Relaxed surfaces of GeZn2Se4 (I-42m)

Miller indices refer to the conventional cell with roughly a = 5.6 Å, c = 10.8 Å. A slab's termination, or an adsorbate's site, needn't be the most stable one. Unless it was free, the lattice is the bulk crystal's, which may come from another functional.

A (101) slab (3 Ge, 12 Se and 6 Zn atoms), relaxed in r2SCAN+rVV10:
21
Lattice="5.6478 0 0 -2.8239 5.9719 0 0 0 27.5783" pbc="T T F"
Se 4.147 2.823 6.862
Se 1.403 5.077 8.041
Zn -0.267 1.212 8.069
Ge 2.89 3.348 8.725
Se 1.497 1.595 9.586
Zn 0.05 5.587 10.029
Se -1.378 3.721 10.628
Se 4.299 0.237 11.942
Zn 2.857 4.287 12.538
Se 1.425 2.39 13.113
Ge 2.858 0.63 13.789
Se -1.399 4.843 14.466
Zn 0.034 2.946 15.04
Se 4.299 1.024 15.637
Se 1.446 3.512 16.95
Zn 2.874 1.646 17.549
Se -1.327 5.638 17.992
Ge 0.066 3.885 18.853
Zn 5.381 0.049 19.509
Se 4.227 2.156 19.537
Se 1.323 4.41 20.716

A (100) slab (4 Ge, 16 Se and 8 Zn atoms), relaxed in r2SCAN+rVV10:
28
Lattice="5.6478 0 0 0 10.524 0 0 0 25.2869" pbc="T T F"
Se 4.36 1.393 6.901
Se 1.288 9.131 6.901
Ge 0 0 8.213
Zn 3.125 2.181 8.73
Zn 2.523 8.343 8.73
Se 4.244 4.073 9.75
Se 1.404 6.451 9.75
Se 1.35 1.149 9.871
Se 4.298 9.375 9.871
Zn 0.001 2.671 11.204
Ge 2.824 5.262 11.245
Zn 5.647 7.853 11.204
Se 4.216 1.239 12.62
Se 1.432 9.285 12.62
Se 1.392 4.023 12.667
Se 4.256 6.501 12.667
Ge 0 0 14.042
Zn 2.825 2.591 14.083
Zn 2.823 7.933 14.083
Se 4.174 4.113 15.416
Se 1.474 6.411 15.416
Se 1.42 1.189 15.537
Se 4.228 9.335 15.537
Zn 0.301 3.081 16.556
Zn 5.347 7.443 16.556
Ge 2.824 5.262 17.074
Se 1.536 3.869 18.386
Se 4.112 6.655 18.386

A (101) slab (5 Ge, 20 Se and 10 Zn atoms), relaxed in r2SCAN+rVV10 with the first 13 atoms held:
35
Lattice="5.6478 0 0 -2.8239 5.9719 0 0 0 37.5313" pbc="T T F"
Se -1.438 4.849 14.48
Zn 0 2.949 15.033
Se 4.261 1.024 15.632
Se 1.438 3.538 16.923
Zn 2.824 1.613 17.522
Se -1.438 5.685 18.075
Ge 0 3.932 18.766
Se 4.21 2.179 19.456
Zn 0 0.278 20.01
Se 1.438 4.325 20.608
Se 1.438 0.867 21.899
Zn 0 4.915 22.498
Se 4.21 3.014 23.051
Se 4.109 2.823 6.864
Se 1.368 5.075 8.043
Zn -0.302 1.213 8.063
Ge 2.854 3.347 8.73
Se 1.459 1.594 9.586
Zn 0.013 5.587 10.028
Se -1.412 3.72 10.632
Se 4.261 0.232 11.938
Zn 2.824 4.287 12.546
Se 1.389 2.387 13.107
Ge 2.824 0.629 13.786
Ge 0.001 1.262 23.745
Se 1.389 5.476 24.424
Zn 2.824 3.577 24.985
Se 1.437 1.66 25.593
Se -1.412 4.144 26.899
Zn 0.013 2.276 27.504
Se 4.283 0.297 27.945
Ge 2.854 4.516 28.801
Zn 2.522 0.679 29.469
Se 1.368 2.788 29.488
Se -1.539 5.04 30.667
